Relaxed structures from a DFT study of these cases:
- an O vacancy near the interface of amorphous HfO2 on amorphous InGaZn4O7
- an O vacancy with added H near the interface of amorphous HfO2 on amorphous InGaZn4O7

They can include metastable forms and reference structures, such as a clean host or a free molecule. Learned potentials proposed many of the starting structures, and made any amorphous part.

A periodic cell (Ga11HHf40In11O156Zn44, charge +3), relaxed in r2SCAN:
263
Lattice="11 0 0 0 11 0 0 0 26.5684" pbc="T T T"
O 4.424 8.675 0.079
O 2.994 6.5 0.612
O 10.979 7.175 0.588
In 1.495 2.592 0.854
O 6.798 9.001 0.878
O 9.711 9.536 0.915
Zn 0.113 10.862 1.012
Zn 7.336 7.136 1.113
O 1.893 10.043 1.173
O 6.172 5.58 1.32
Zn 2.862 8.414 1.348
O 5.218 0.018 1.52
Zn 5.896 1.851 1.468
O 1.351 4.546 1.477
In 7.973 10.546 1.608
Zn 4.388 5.956 1.935
Zn 3.333 0.089 2.027
O 10.843 1.62 1.996
Zn 10.135 7.932 2.207
O 7.759 1.47 2.329
Zn 5.544 9.157 2.444
O 2.615 1.855 2.457
O 5.342 3.293 2.609
O 8.871 4.133 2.651
Zn 6.902 4.375 2.685
Ga 9.276 2.373 2.759
O 8.389 7.254 2.799
O 4.241 7.814 2.761
Zn 1.437 5.166 3.26
O 3.417 5.437 3.621
O 7.025 9.94 3.577
Zn 0.958 1.803 3.684
O 0.05 6.438 3.681
In 3.682 3.205 3.759
O 10.26 9.114 3.918
O 3.927 10.512 3.887
In 8.998 5.68 4.119
Zn 5.706 0.184 4.34
O 1.668 3.485 4.44
Ga 3.688 7.118 4.44
O 9.908 1.818 4.488
O 2.162 8.267 4.521
Zn 8.155 8.641 4.457
O 7.054 4.816 4.632
Zn 10.089 10.887 4.667
Ga 0.38 7.874 4.783
O 1.226 0.244 5.021
O 4.955 1.987 5.023
Ga 2.689 9.98 5.067
Zn 6.297 3.288 5.407
O 8.194 7.139 5.686
O 5.005 7.324 5.679
Zn 0.913 4.563 5.932
O 9.936 4.855 5.863
Zn 9.462 2.966 6.071
Zn 6.458 6.067 6.075
O 8.84 10.309 6.053
O 5.926 10.766 6.352
O 2.171 5.892 6.476
Ga 1.118 1.258 6.586
O 10.996 7.826 6.569
O 7.683 2.304 6.72
Zn 5.301 8.912 6.735
Zn 4.609 1.227 6.763
O 3.273 9.471 6.762
Ga 7.612 0.384 6.878
O 0.337 2.857 6.93
O 5.305 4.405 6.88
In 9.389 6.451 7.305
Zn 10.087 9.434 7.305
O 2.782 1.073 7.359
Zn 3.635 5.133 7.456
O 0.117 0.1 7.654
Zn 1.779 7.374 7.673
O 7.588 5.389 8.001
In 6.58 3.493 8.343
O 6.301 8.202 8.342
Ga 2.56 10.303 8.296
O 5.153 1.909 8.565
O 7.623 0.091 8.69
Zn 0.609 3.781 8.689
O 10.677 5.492 8.706
O 9.361 8.286 8.76
O 1.448 8.894 8.85
O 3.49 6.717 8.885
O 2.559 3.968 8.95
Zn 3.223 2.171 9.189
Ga 0.146 0.783 9.363
Zn 4.583 8.211 9.403
O 4.153 10.11 9.41
Zn 5.746 0.33 9.506
In 6.64 6.28 9.613
O 1.951 0.603 9.725
O 10.637 2.463 9.774
In 7.658 9.18 9.783
O 5.316 4.667 10.123
Zn 8.322 1.184 10.335
O 7.383 2.898 10.327
In 10.863 8.828 10.302
Ga 10.188 5.782 10.419
O 9.965 10.844 10.392
In 3.285 5.35 10.455
O 8.353 5.979 10.882
O 5.974 7.819 10.868
Zn 5.517 2.951 11.149
O 6.907 10.905 11.079
O 3.932 1.748 11.159
O 0.373 6.976 11.171
In 3.175 10.685 11.239
O 8.873 8.771 11.52
Zn 8.313 4.092 11.589
Zn 10.796 2.457 11.703
O 10.322 4.371 11.659
O 1.389 9.657 11.746
O 2.294 4.426 12.066
O 3.584 6.76 12.164
Zn 1.931 7.883 12.268
Zn 9.269 10.537 12.296
Zn 2.686 2.57 12.375
O 4.554 9.577 12.357
O 9.111 1.552 12.544
Zn 8.227 7.243 12.517
Ga 5.086 7.777 12.576
Zn 6.31 10.59 12.853
O 1.025 1.65 12.973
Zn 0.158 5.472 13.019
O 5.63 3.309 13.117
H 6.614 3.224 13.207
O 8.029 4.016 13.536
O 6.496 6.875 13.452
Zn 2.899 5.385 13.598
Zn 1.007 10.691 13.597
O 1.316 6.862 13.835
O 5.097 0.658 13.94
O 9.57 6.583 13.853
O 10.199 9.92 13.915
Ga 9.129 2.631 14.088
Zn 6.328 5.054 14.246
O 2.314 9.369 14.239
O 7.269 9.568 14.231
Zn 4.117 10.072 14.328
O 2.949 2.877 14.357
Zn 10.707 8.07 14.406
O 10.666 3.933 14.476
O 4.608 8.152 14.678
Hf 4.747 2.328 14.953
Hf 1.053 2.43 15.075
O 9.859 1.601 15.433
Hf 9.286 5.301 15.444
O 3.064 5.77 15.449
Hf 2.583 7.778 15.428
Hf 8.827 10.335 15.438
O 1.4 0.547 15.494
Hf 6.575 7.931 15.524
O 7.409 6.006 15.71
O 5.361 4.121 15.765
O 8.566 8.41 16.129
O 8.268 3.717 16.175
O 0.694 8.078 16.166
O 7.567 0.696 16.32
O 4.71 1.336 16.612
O 1.747 3.357 16.723
O 10.292 10.08 16.769
O 5.907 9.316 16.913
O 5.462 6.762 17.023
O 2.979 9.036 17.042
O 9.908 6.083 17.11
Hf 1.356 10.376 17.138
Hf 3.263 4.806 17.224
Hf 8.772 2.107 17.39
Hf 6.655 4.845 17.408
Hf 10.188 8.074 17.584
Hf 5.947 0.275 17.695
Hf 4.561 8.139 18.147
O 1.992 0.87 18.191
O 10.233 3.6 18.153
O 10.306 1.102 18.349
O 4.867 4.329 18.348
O 2.967 6.47 18.25
O 7.331 3.134 18.402
Hf 0.909 2.469 18.608
O 7.733 6.003 18.738
O 7.704 0.62 18.83
O 0.451 9.393 18.801
O 8.779 8.814 18.906
O 4.812 10.075 18.967
O 2.328 4.024 19.121
O 0.195 6.799 19.217
O 5.269 1.658 19.325
Hf 9.581 5.226 19.253
Hf 9.433 10.709 19.652
O 5.628 7.579 19.807
Hf 4.243 3.376 20.086
Hf 1.78 5.81 20.161
Hf 7.689 7.806 20.289
Hf 7.245 2.176 20.399
O 8.67 3.807 20.497
Hf 4.45 0.144 20.602
O 0.675 2.17 20.578
Hf 1.194 9.012 20.61
O 2.74 7.664 20.682
O 2.479 10.524 20.673
O 10.97 4.78 20.794
O 9.028 1.273 20.851
O 9 6.536 20.962
O 5.919 3.623 21.104
O 10.915 10.534 21.127
O 3.406 1.864 21.177
O 3.527 5.038 21.199
O 8.394 9.645 21.267
O 6.274 0.621 21.435
Hf 10.04 2.869 21.643
Hf 4.727 7.514 21.695
Hf 1.647 0.946 21.946
O 4.779 9.577 21.886
O 6.763 8.084 22.146
O 10.985 8.061 22.087
O 1.418 5.993 22.34
Hf 10.188 6.017 22.542
O 5.746 6.005 22.626
O 7.821 2.638 22.666
Hf 6.68 10.124 22.722
O 1.708 3.191 22.921
Hf 9.984 9.979 22.949
O 10.86 1.252 23.013
Hf 6.55 4.202 23.016
O 1.577 9.768 23.024
Hf 2.908 4.659 23.141
O 10.309 4.06 23.273
O 8.274 5.585 23.441
O 3.611 7.453 23.379
Hf 1.569 7.748 23.515
O 4.63 3.569 23.638
O 8.348 10.997 23.568
O 2.476 0.985 23.829
O 8.886 8.365 23.805
Hf 7.145 7.185 24.118
O 5.761 0.678 24.23
O 10.96 6.791 24.508
O 6.118 8.984 24.485
Hf 0.508 2.549 24.567
Hf 7.754 1.588 24.683
O 2.452 5.763 24.798
O 10.802 9.782 24.842
Hf 4.103 1.958 24.881
O 7.212 3.67 24.988
Zn 9.142 4.239 24.975
Hf 1.897 10.481 25.121
O 9.539 2.185 25.155
O 5.65 6.169 25.235
O 2.147 8.445 25.327
Hf 3.957 7.201 25.449
O 2.415 3.018 25.559
Hf 9.868 8.176 25.703
O 3.721 0.13 25.833
O 10.986 4.187 25.793
O 8.218 7.052 25.921
O 0.836 0.992 26.05
Hf 5.606 10.252 26.055
O 7.334 0.431 26.311
Zn 5.942 4.46 26.282
O 5.159 2.664 26.401
Hf 1.124 5.72 26.415

A periodic cell (Ga11HHf40In11O156Zn44, charge +1), relaxed in r2SCAN:
263
Lattice="11 0 0 0 11 0 0 0 26.5684" pbc="T T T"
O 4.418 8.647 0.086
O 2.986 6.483 0.62
O 10.972 7.145 0.563
In 1.481 2.561 0.853
O 6.793 8.988 0.889
O 9.721 9.513 0.898
Zn 0.133 10.828 1.032
Zn 7.336 7.123 1.102
O 6.179 5.563 1.322
O 1.887 10.008 1.3
Zn 2.868 8.39 1.364
O 5.195 0.001 1.512
Zn 5.893 1.828 1.45
O 1.317 4.521 1.474
In 7.986 10.534 1.586
Zn 4.403 5.971 1.938
O 10.844 1.601 2.01
Zn 3.331 0.075 2.085
Zn 10.152 7.92 2.19
O 7.768 1.458 2.317
O 2.616 1.855 2.47
Zn 5.544 9.164 2.456
O 5.353 3.272 2.598
O 8.876 4.125 2.666
Zn 6.902 4.365 2.7
Ga 9.278 2.363 2.771
O 8.405 7.246 2.785
O 4.251 7.81 2.79
Zn 1.448 5.175 3.244
O 3.429 5.437 3.616
O 7.042 9.948 3.575
Zn 0.961 1.817 3.698
O 0.07 6.471 3.672
In 3.702 3.204 3.763
O 10.243 9.138 3.929
O 3.962 10.527 3.941
In 9.011 5.686 4.123
Zn 5.748 0.197 4.373
O 1.684 3.505 4.438
Zn 8.168 8.636 4.424
O 9.913 1.836 4.503
Ga 3.677 7.108 4.477
O 2.173 8.299 4.533
O 7.062 4.832 4.638
Zn 10.086 10.903 4.72
Ga 0.385 7.91 4.787
O 1.245 0.264 5.032
O 4.989 2.008 5.034
Ga 2.708 9.998 5.109
Zn 6.328 3.308 5.461
O 8.219 7.162 5.67
O 5.02 7.344 5.692
Zn 0.95 4.614 5.929
O 9.965 4.892 5.867
Zn 9.484 2.998 6.095
Zn 6.482 6.086 6.101
O 8.868 10.375 6.14
O 2.227 5.975 6.401
O 5.961 10.785 6.375
Ga 1.155 1.293 6.595
O 0.034 7.881 6.58
Zn 4.651 1.25 6.783
O 7.704 2.347 6.761
Zn 5.319 8.933 6.757
O 3.263 9.469 6.815
O 0.372 2.897 6.907
O 5.31 4.43 6.882
Ga 7.622 0.43 6.967
In 9.403 6.509 7.316
O 2.819 1.102 7.36
Zn 3.655 5.201 7.442
Zn 10.117 9.477 7.374
Zn 1.872 7.488 7.626
O 0.198 0.123 7.67
O 7.575 5.452 7.978
In 6.55 3.559 8.41
O 6.31 8.263 8.36
Ga 2.584 10.375 8.356
O 5.173 1.94 8.557
Zn 0.623 3.83 8.676
O 10.676 5.527 8.7
O 7.599 0.166 8.785
O 9.363 8.282 8.771
O 2.58 4.04 8.885
O 3.52 6.788 8.862
O 1.507 8.936 8.904
Zn 3.268 2.258 9.193
Ga 0.158 0.824 9.384
Zn 4.575 8.312 9.426
O 4.154 10.206 9.488
In 6.65 6.371 9.603
Zn 5.726 0.458 9.677
O 1.976 0.697 9.753
O 10.69 2.519 9.751
In 7.673 9.259 9.84
O 5.329 4.745 10.093
In 10.929 8.832 10.335
O 10 10.745 10.262
O 7.352 2.968 10.368
In 3.268 5.394 10.425
Ga 10.197 5.865 10.411
Zn 8.268 1.219 10.459
O 8.344 6.019 10.877
O 5.991 7.932 10.865
O 3.985 1.922 11.134
O 0.431 7.001 11.182
O 6.833 10.935 11.22
In 3.175 10.878 11.331
Zn 5.576 3.179 11.36
Zn 8.411 4.107 11.548
O 8.883 8.769 11.531
O 10.348 4.471 11.646
Zn 10.887 2.602 11.697
O 1.346 9.818 11.89
O 2.204 4.469 12.007
O 3.679 6.637 12.14
O 9.292 1.52 12.194
Zn 9.417 10.523 12.22
Zn 2.194 8.093 12.272
Zn 2.715 2.657 12.396
O 3.978 9.288 12.377
Zn 8.194 7.27 12.547
Ga 5.091 7.799 12.516
O 1.056 1.743 12.973
Zn 0.22 5.628 12.999
Zn 6.665 0.162 13.212
O 5.643 3.567 13.275
O 6.421 6.906 13.441
H 7.204 3.73 13.503
O 8.203 3.828 13.511
Zn 2.869 5.404 13.552
O 4.791 0.65 13.652
Zn 0.975 10.778 13.709
O 9.528 6.628 13.848
O 1.446 7.106 13.771
Ga 8.465 1.885 13.888
O 10.155 9.911 13.917
O 7.079 9.512 14.292
Zn 4.064 10.019 14.309
O 2.942 2.926 14.364
Zn 5.875 5.204 14.356
Zn 10.748 8.076 14.361
O 10.954 4.37 14.564
O 4.489 8.12 14.735
Hf 4.757 2.34 14.801
O 2.208 9.634 14.837
Hf 0.912 2.609 14.983
O 9.759 1.926 15.298
Hf 9.231 5.186 15.349
O 3.002 5.705 15.421
Hf 8.713 10.208 15.406
O 1.105 0.746 15.546
Hf 6.489 7.885 15.532
O 7.27 5.937 15.606
Hf 2.567 7.693 15.554
O 5.117 4.122 15.915
O 8.46 8.33 16.146
O 0.633 7.917 16.174
O 8.104 3.776 16.262
O 4.896 1.262 16.432
O 7.661 0.573 16.455
O 1.768 3.292 16.728
O 10.259 9.977 16.656
Hf 1.324 10.29 16.909
O 5.858 9.263 16.95
O 9.776 6.011 17.067
O 5.422 6.713 17.05
Hf 3.312 4.646 17.152
O 2.911 8.859 17.232
Hf 8.788 2.132 17.301
Hf 6.633 4.816 17.435
Hf 10.121 7.998 17.53
Hf 5.955 0.224 17.717
O 1.987 0.714 18.092
O 10.264 3.544 18.116
O 2.921 6.295 18.22
Hf 4.543 8.094 18.195
O 10.265 1.044 18.285
O 7.335 3.034 18.429
O 4.886 4.283 18.431
Hf 0.952 2.328 18.506
O 0.379 9.367 18.706
O 7.716 5.953 18.776
O 7.642 0.497 18.943
O 8.752 8.761 18.907
O 4.829 10.011 18.997
O 2.357 3.87 19.128
Hf 9.597 5.161 19.204
O 0.188 6.755 19.178
O 5.215 1.588 19.309
Hf 9.429 10.668 19.595
O 5.646 7.501 19.829
Hf 1.832 5.732 20.043
Hf 4.236 3.299 20.093
Hf 7.697 7.732 20.282
Hf 7.271 2.108 20.398
O 0.722 2.063 20.516
O 8.698 3.751 20.493
Hf 1.167 8.92 20.456
Hf 4.445 0.072 20.611
O 2.769 7.612 20.574
O 2.474 10.417 20.622
O 0.011 4.716 20.735
O 9.067 1.222 20.849
O 9.031 6.476 20.949
O 5.924 3.549 21.112
O 10.938 10.453 21.082
O 3.405 1.764 21.221
O 3.538 5.019 21.17
O 8.413 9.587 21.289
O 6.266 0.559 21.444
Hf 10.124 2.817 21.569
Hf 4.722 7.453 21.678
Hf 1.645 0.825 21.903
O 4.77 9.509 21.905
O 0.002 8.048 22.051
O 6.761 8.025 22.143
O 1.419 5.989 22.31
Hf 10.228 5.954 22.494
O 5.734 5.954 22.64
O 7.787 2.563 22.68
Hf 6.682 10.064 22.714
O 1.709 3.227 22.913
Hf 9.954 9.935 22.879
O 10.869 1.209 22.967
Hf 6.545 4.142 23.005
O 1.635 9.771 23.037
Hf 2.918 4.676 23.113
O 10.311 4.006 23.22
O 8.278 5.535 23.438
O 3.587 7.391 23.358
Hf 1.556 7.746 23.484
O 4.618 3.537 23.635
O 8.337 10.942 23.572
O 2.407 1.018 23.833
O 8.874 8.319 23.785
Hf 7.143 7.131 24.103
O 5.745 0.645 24.242
Hf 0.533 2.506 24.524
O 10.963 6.761 24.48
O 6.108 8.94 24.488
Hf 7.759 1.556 24.654
O 2.458 5.725 24.809
O 10.798 9.733 24.786
Hf 4.087 1.934 24.871
Zn 9.147 4.194 24.92
O 7.204 3.63 24.991
O 9.551 2.147 25.115
Hf 1.874 10.46 25.076
O 5.635 6.146 25.246
O 2.144 8.426 25.313
Hf 3.941 7.181 25.443
O 2.406 2.981 25.581
Hf 9.868 8.143 25.664
O 3.698 0.085 25.8
O 10.989 4.155 25.753
O 8.211 7.034 25.914
Hf 5.592 10.227 26.044
O 0.824 0.944 26.057
O 7.317 0.413 26.309
Zn 5.933 4.436 26.277
O 5.13 2.646 26.398
Hf 1.115 5.683 26.398

A periodic cell (Ga11HHf40In11O156Zn44, charge +3), relaxed in r2SCAN:
263
Lattice="11 0 0 0 11 0 0 0 26.5684" pbc="T T T"
O 4.366 8.595 0.137
O 10.931 7.107 0.545
O 2.954 6.45 0.629
In 1.45 2.501 0.871
O 6.742 8.947 0.903
O 9.702 9.476 0.851
Zn 0.142 10.765 1.023
Zn 7.318 7.092 1.06
O 6.16 5.532 1.289
Zn 5.887 1.768 1.423
Zn 2.809 8.332 1.387
O 1.312 4.47 1.477
O 1.818 9.922 1.501
O 5.15 10.958 1.526
In 7.969 10.48 1.556
Zn 4.392 5.952 1.937
O 10.841 1.528 2.013
Zn 3.298 0.009 2.132
Zn 10.163 7.917 2.169
O 7.759 1.395 2.312
O 2.597 1.796 2.478
Zn 5.516 9.123 2.486
O 5.348 3.22 2.558
O 8.886 4.059 2.593
Zn 6.904 4.304 2.637
O 8.418 7.194 2.745
Ga 9.277 2.296 2.75
O 4.212 7.778 2.809
Zn 1.467 5.138 3.231
O 3.435 5.396 3.628
O 7.053 9.895 3.568
Zn 0.961 1.736 3.726
In 3.708 3.151 3.733
O 0.103 6.459 3.657
O 10.233 9.102 3.923
In 9.052 5.613 4.033
O 3.988 10.523 3.974
Zn 5.792 0.199 4.338
O 1.692 3.443 4.405
Zn 8.179 8.554 4.363
O 9.917 1.784 4.494
Ga 3.641 7.079 4.484
O 7.105 4.755 4.574
O 2.184 8.301 4.665
Zn 10.079 10.857 4.724
Ga 0.393 7.896 4.781
O 5.003 2.004 5.047
O 1.242 0.23 5.162
Ga 2.75 10.007 5.167
Zn 6.355 3.28 5.475
O 8.217 7.088 5.641
O 5.014 7.326 5.659
O 10.01 4.83 5.791
Zn 1.006 4.533 5.87
Zn 6.478 6.082 5.915
Zn 9.527 2.943 6.084
O 8.951 10.327 6.213
O 6.061 10.774 6.334
O 2.234 5.905 6.389
O 10.985 7.835 6.573
Zn 5.413 8.93 6.644
Zn 4.634 1.14 6.744
Ga 1.132 1.265 6.72
O 7.779 2.289 6.787
O 3.506 9.666 6.834
O 0.386 2.909 6.946
O 5.488 4.532 6.91
Ga 7.686 0.39 6.977
In 9.474 6.381 7.202
Zn 3.739 5.185 7.369
Zn 10.251 9.48 7.412
O 2.818 1.137 7.467
Zn 1.69 7.223 7.76
O 0.065 0.253 7.868
O 7.887 5.291 8.122
O 6.398 8.127 8.23
In 6.674 3.493 8.399
Ga 2.73 10.378 8.421
O 5.275 1.905 8.455
Zn 0.743 3.998 8.612
O 10.966 5.815 8.685
O 1.575 8.943 8.73
O 7.583 0.02 8.827
O 2.706 4.011 8.792
O 3.515 6.691 8.826
O 9.604 8.423 8.985
Zn 3.36 2.238 9.191
Zn 4.586 8.205 9.248
Ga 0.286 1.022 9.542
In 6.71 6.243 9.524
Zn 5.722 0.439 9.628
In 7.728 9.055 9.638
O 4.261 10.101 9.587
O 10.94 2.739 9.85
O 2.035 0.55 9.862
O 5.508 4.614 10.131
Zn 8.326 1.17 10.294
O 7.65 2.965 10.295
Ga 10.257 6.254 10.34
In 0.245 9.219 10.297
In 3.475 5.246 10.382
O 10.036 0.075 10.581
O 5.917 7.778 10.704
O 8.415 6.293 10.848
O 4.075 1.876 11.015
O 0.239 7.449 11.307
O 6.644 0.663 11.388
Zn 5.866 2.7 11.419
Zn 8.54 4.258 11.427
O 10.449 4.775 11.511
In 3.454 10.819 11.525
Zn 0.571 3.216 11.6
O 8.136 9.214 11.697
O 2.348 4.227 11.839
O 1.629 9.796 11.897
O 3.546 6.684 12.053
Ga 5.086 7.626 12.341
Zn 1.971 7.941 12.418
Zn 9.316 10.684 12.364
Zn 2.884 2.404 12.496
Zn 8.185 7.415 12.554
O 4.704 9.409 12.646
Zn 6.549 10.179 12.648
H 7.718 1.516 12.896
O 0.917 1.911 13.01
Zn 10.908 5.622 13.152
O 8.572 1.342 13.326
O 5.672 3.217 13.307
O 8.26 4.196 13.319
O 3.751 0.732 13.535
Zn 2.794 5.243 13.481
O 6.345 6.899 13.475
Zn 1.125 10.798 13.733
O 1.379 6.696 13.777
Zn 6.548 4.897 13.937
O 9.502 6.849 13.871
O 10.215 9.997 13.875
O 7.188 9.499 14.344
Ga 8.989 2.931 14.437
O 2.885 3.208 14.367
Zn 10.92 8.201 14.36
O 1.994 9.12 14.458
Zn 3.927 10.024 14.563
O 10.65 4.277 14.666
Hf 4.636 2.344 14.779
Hf 0.966 2.591 15.039
O 3.248 5.746 15.275
Hf 8.823 10.124 15.427
O 1.48 0.704 15.515
O 4.405 8.363 15.507
O 10.064 1.879 15.57
Hf 9.38 5.699 15.639
O 7.333 5.861 15.578
Hf 6.545 7.828 15.552
Hf 2.348 7.521 15.72
O 5.029 0.826 16.01
O 8.35 3.732 16.099
O 5.103 3.86 16.072
O 0.291 7.167 16.087
O 8.581 8.161 16.097
O 7.834 0.619 16.332
O 10.516 9.734 16.493
O 1.713 3.476 16.73
Hf 3.346 4.75 17.028
O 5.62 6.72 17.073
O 6.249 9.271 17.07
O 2.518 9.105 17.238
Hf 1.261 10.678 17.261
Hf 8.918 2.134 17.41
Hf 6.548 4.899 17.404
Hf 6.074 0.232 17.564
O 9.539 6.033 17.596
O 3.011 6.651 17.629
Hf 10.261 8.012 17.712
Hf 4.5 8.272 17.862
O 10.512 0.996 18.143
O 2.205 1.112 18.222
O 10.174 3.523 18.372
O 7.591 3.404 18.545
O 4.824 4.486 18.46
Hf 0.984 2.604 18.599
O 4.644 10.195 18.657
O 7.785 0.744 18.783
O 8.687 8.814 18.789
O 0.187 9.607 18.839
O 7.358 6.021 18.98
O 2.301 4.163 19.113
O 5.293 1.705 19.172
O 0.512 7.161 19.309
Hf 9.049 4.966 19.426
Hf 9.453 10.669 19.645
O 5.445 7.78 19.695
Hf 4.203 3.379 20.049
Hf 7.555 7.816 20.163
Hf 1.642 5.756 20.305
Hf 4.355 0.105 20.384
Hf 7.204 2.109 20.456
Hf 1.119 8.882 20.49
O 2.409 10.439 20.485
O 0.77 2.169 20.555
O 10.81 4.816 20.721
O 2.688 7.572 20.741
O 9.101 1.352 20.771
O 8.93 6.575 20.899
O 8.465 3.804 20.973
O 3.396 1.771 21.112
O 5.84 3.558 21.094
O 6.224 0.459 21.233
O 3.482 5.022 21.211
O 8.475 9.601 21.155
O 10.926 10.489 21.169
Hf 10.186 2.854 21.638
Hf 4.645 7.496 21.594
O 4.595 9.588 21.814
Hf 1.642 0.802 21.87
O 10.98 8.027 22.064
O 6.669 8.163 22.08
O 1.319 5.913 22.373
O 5.756 5.987 22.52
Hf 10.041 6.054 22.578
O 7.447 2.326 22.732
Hf 9.81 9.831 22.828
Hf 6.382 10.16 22.761
O 10.867 1.294 22.93
O 1.69 3.249 22.948
Hf 6.546 4.135 22.979
O 1.724 9.719 22.973
Hf 2.935 4.674 23.158
O 10.255 4.047 23.271
O 3.576 7.303 23.34
O 8.188 5.501 23.434
Hf 1.556 7.713 23.471
O 8.908 8.098 23.63
O 8.198 10.798 23.57
O 4.615 3.536 23.66
O 2.392 1.007 23.785
Hf 7.04 7.137 23.996
O 5.635 0.545 24.199
Hf 0.519 2.489 24.538
O 10.957 6.718 24.506
O 5.944 8.869 24.491
Hf 7.705 1.5 24.654
O 10.76 9.658 24.688
O 2.439 5.707 24.842
Hf 4.04 1.918 24.875
O 7.227 3.603 24.986
Zn 9.132 4.123 24.983
Hf 1.84 10.431 24.982
O 9.516 2.059 25.059
O 5.594 6.08 25.167
O 2.142 8.42 25.289
Hf 3.927 7.156 25.44
O 2.39 2.939 25.605
Hf 9.842 8.085 25.636
O 3.624 0.053 25.805
O 10.956 4.085 25.804
O 8.131 7.088 25.841
O 0.806 0.882 26.031
Hf 5.503 10.169 26.087
Zn 5.925 4.404 26.24
O 7.227 0.362 26.299
O 5.164 2.583 26.352
Hf 1.093 5.639 26.412
